Relaxed structures: F-43m GaN(100) on Fm-3m NaF(100)

2 cells of GaN(100) on 2 of NaF(100), with [001] along [001]; the film is strained by +1.1% and +1.1% in the plane and −1.1% along its normal. The learned potential PET-MAD placed the film on the substrate, for up to three pairs of terminations. DFT then relaxed up to 6 Å on each side of the interface, with the rest of the substrate held and the rest of the film rigid, and the same atoms of each slab alone.

The interface (16 F, 18 Ga, 18 N and 16 Na atoms), relaxed in r2SCAN+rVV10:
68
Lattice="3.2144 3.2144 0 -3.2144 3.2144 0 0 0 50.4" pbc="T T F"
F -3.212 3.213 6.85
F 0.002 3.213 6.85
Na -1.607 4.819 6.886
Na 1.608 4.819 6.886
F -1.6 1.611 9.166
Na -3.209 3.217 9.16
Na 0.006 3.217 9.16
F -1.6 4.825 9.166
F 0 0 11.454
Na -1.607 1.607 11.454
Na 1.607 1.607 11.454
F 0 3.214 11.454
Na 0 0 13.727
F -1.607 1.607 13.727
F 1.607 1.607 13.727
Na 0 3.214 13.727
F 0 0 16
Na -1.607 1.607 16
Na 1.607 1.607 16
F 0 3.214 16
F 1.607 1.63 18.287
Na -3.192 3.216 18.287
Na -0.022 3.216 18.287
F 1.607 4.801 18.287
Na 1.607 1.689 20.573
F -3.136 3.217 20.578
F -0.078 3.217 20.578
Na 1.607 4.745 20.573
F 1.608 1.866 22.851
Na -2.914 3.218 22.872
Na -0.3 3.218 22.872
F 1.608 4.569 22.851
Ga 1.608 3.219 24.68
N -3.138 3.219 25.267
N -0.075 3.219 25.268
Ga 0 1.611 26.392
Ga 0 4.826 26.392
N -1.607 1.612 27.508
N 1.608 1.611 27.508
Ga -1.607 3.219 28.611
Ga 1.608 3.219 28.615
N 0.001 0.004 29.72
N 0 3.219 29.72
Ga 0 1.612 30.826
Ga 0 4.826 30.826
N -1.607 1.612 31.937
N 1.608 1.612 31.937
Ga -1.607 3.219 33.049
Ga 1.608 3.219 33.049
N 0 0.004 34.16
N 0 3.219 34.16
Ga 0 1.612 35.272
Ga 0 4.826 35.272
N -1.607 1.612 36.383
N 1.608 1.612 36.383
Ga -1.607 3.219 37.495
Ga 1.608 3.219 37.495
N 0 0.004 38.606
N 0 3.219 38.606
Ga 0.002 1.612 39.711
Ga 0.001 4.826 39.71
N -1.601 4.827 40.819
N 1.603 4.825 40.818
Ga -1.604 3.217 41.934
Ga 1.609 3.219 41.935
N 0.003 6.366 43.048
N 0.001 3.287 43.05
Ga 0.004 1.612 43.596

The strained slab of F-43m GaN(100) alone (18 Ga and 18 N atoms), relaxed in r2SCAN+rVV10:
36
Lattice="3.2144 3.2144 0 -3.2144 3.2144 0 0 0 32" pbc="T T F"
Ga 1.611 3.221 6.543
N -3.14 3.221 7.107
N -0.067 3.221 7.107
Ga 0.004 1.614 8.224
Ga 0.004 4.828 8.224
N -1.603 1.621 9.346
N -1.603 4.821 9.346
Ga 1.611 3.22 10.449
Ga -1.603 3.221 10.452
N 0.002 0.005 11.557
N 0.005 3.22 11.557
Ga 0.004 1.613 12.662
Ga 0.004 4.827 12.662
N -1.604 1.613 13.773
N 1.611 1.613 13.773
Ga -1.604 3.22 14.885
Ga 1.611 3.22 14.885
N 0.004 0.005 15.996
N 0.004 3.22 15.996
Ga 0.004 1.613 17.108
Ga 0.004 4.827 17.108
N -1.604 1.613 18.219
N 1.611 1.613 18.219
Ga -1.604 3.22 19.331
Ga 1.611 3.22 19.331
N 0.004 0.005 20.442
N 0.004 3.22 20.442
Ga 0.005 1.613 21.547
Ga 0.005 4.827 21.546
N -1.608 1.611 22.654
N -1.598 4.827 22.655
Ga -1.601 3.218 23.77
Ga 1.613 3.22 23.772
N 0.004 3.288 24.886
N 0.006 6.367 24.884
Ga 0.008 1.613 25.432

The interface (16 F, 18 Ga, 18 N and 16 Na atoms), relaxed in r2SCAN+rVV10:
68
Lattice="3.2144 3.2144 0 -3.2144 3.2144 0 0 0 51.84" pbc="T T F"
F -3.212 3.213 6.745
F 0.002 3.213 6.745
Na -1.607 4.819 6.781
Na 1.608 4.819 6.781
F -1.6 1.611 9.061
Na -3.209 3.217 9.055
Na 0.006 3.217 9.055
F -1.6 4.825 9.061
F 0 0 11.35
Na -1.607 1.607 11.35
Na 1.607 1.607 11.35
F 0 3.214 11.35
Na 0 0 13.622
F -1.607 1.607 13.622
F 1.607 1.607 13.622
Na 0 3.214 13.622
F 0 0 15.895
Na -1.607 1.607 15.895
Na 1.607 1.607 15.895
F 0 3.214 15.895
F 1.612 1.618 18.188
Na -3.201 3.217 18.194
Na -0.004 3.217 18.194
F 1.612 4.816 18.186
Na 1.615 1.642 20.493
F -3.175 3.218 20.484
F -0.023 3.218 20.484
Na 1.615 4.794 20.488
F 1.618 1.728 22.781
Na -3.116 3.217 22.784
Na -0.077 3.217 22.785
F 1.618 4.706 22.766
N -1.59 3.202 24.96
Ga -1.58 1.858 26.141
Ga -1.58 4.548 26.139
N 0.027 1.597 27.239
N 0.027 4.809 27.239
Ga -3.2 3.203 28.35
Ga 0.039 3.203 28.352
N -1.581 3.203 29.456
N 1.634 3.203 29.461
Ga -1.58 1.601 30.566
Ga -1.58 4.805 30.566
N 0.027 1.596 31.671
N 0.027 4.81 31.671
Ga -3.187 3.203 32.783
Ga 0.027 3.203 32.783
N -1.58 3.203 33.894
N 1.634 3.203 33.894
Ga -1.58 1.596 35.006
Ga -1.58 4.81 35.006
N 0.027 1.596 36.117
N 0.027 4.81 36.117
Ga -3.187 3.203 37.229
Ga 0.027 3.203 37.229
N -1.58 3.203 38.34
N 1.634 3.203 38.34
Ga -1.58 1.596 39.452
Ga -1.58 4.81 39.452
N 0.027 1.592 40.559
N 0.027 4.812 40.575
Ga -3.188 3.221 41.669
Ga 0.025 3.183 41.658
N -1.574 3.198 42.787
N 1.623 3.198 42.786
Ga -1.307 4.798 43.874
Ga 1.359 4.798 43.873
N 0.027 4.926 45.076

The strained slab of F-43m GaN(100) alone (18 Ga and 18 N atoms), relaxed in r2SCAN+rVV10:
36
Lattice="3.2144 3.2144 0 -3.2144 3.2144 0 0 0 33.6" pbc="T T F"
N -1.637 3.204 6.727
Ga -1.574 1.876 7.929
Ga -1.574 4.53 7.93
N 0.03 1.6 9.03
N 0.031 4.806 9.03
Ga -3.201 3.203 10.136
Ga 0.044 3.203 10.143
N -1.58 3.202 11.246
N 1.638 3.202 11.254
Ga -1.578 1.6 12.353
Ga -1.578 4.804 12.353
N 0.029 1.594 13.46
N 0.029 4.808 13.46
Ga -3.186 3.201 14.572
Ga 0.029 3.201 14.572
N -1.579 3.201 15.683
N 1.636 3.201 15.683
Ga -1.578 1.594 16.795
Ga -1.579 4.808 16.795
N 0.029 1.594 17.906
N 0.029 4.808 17.906
Ga -3.186 3.201 19.018
Ga 0.029 3.201 19.018
N -1.579 3.201 20.129
N 1.636 3.201 20.129
Ga -1.578 1.594 21.241
Ga -1.579 4.808 21.241
N 0.028 1.59 22.348
N 0.028 4.81 22.364
Ga 0.026 3.181 23.447
Ga -3.187 3.219 23.459
N -1.573 3.196 24.576
N 1.625 3.196 24.575
Ga -1.305 4.796 25.663
Ga 1.361 4.796 25.662
N 0.029 4.924 26.865
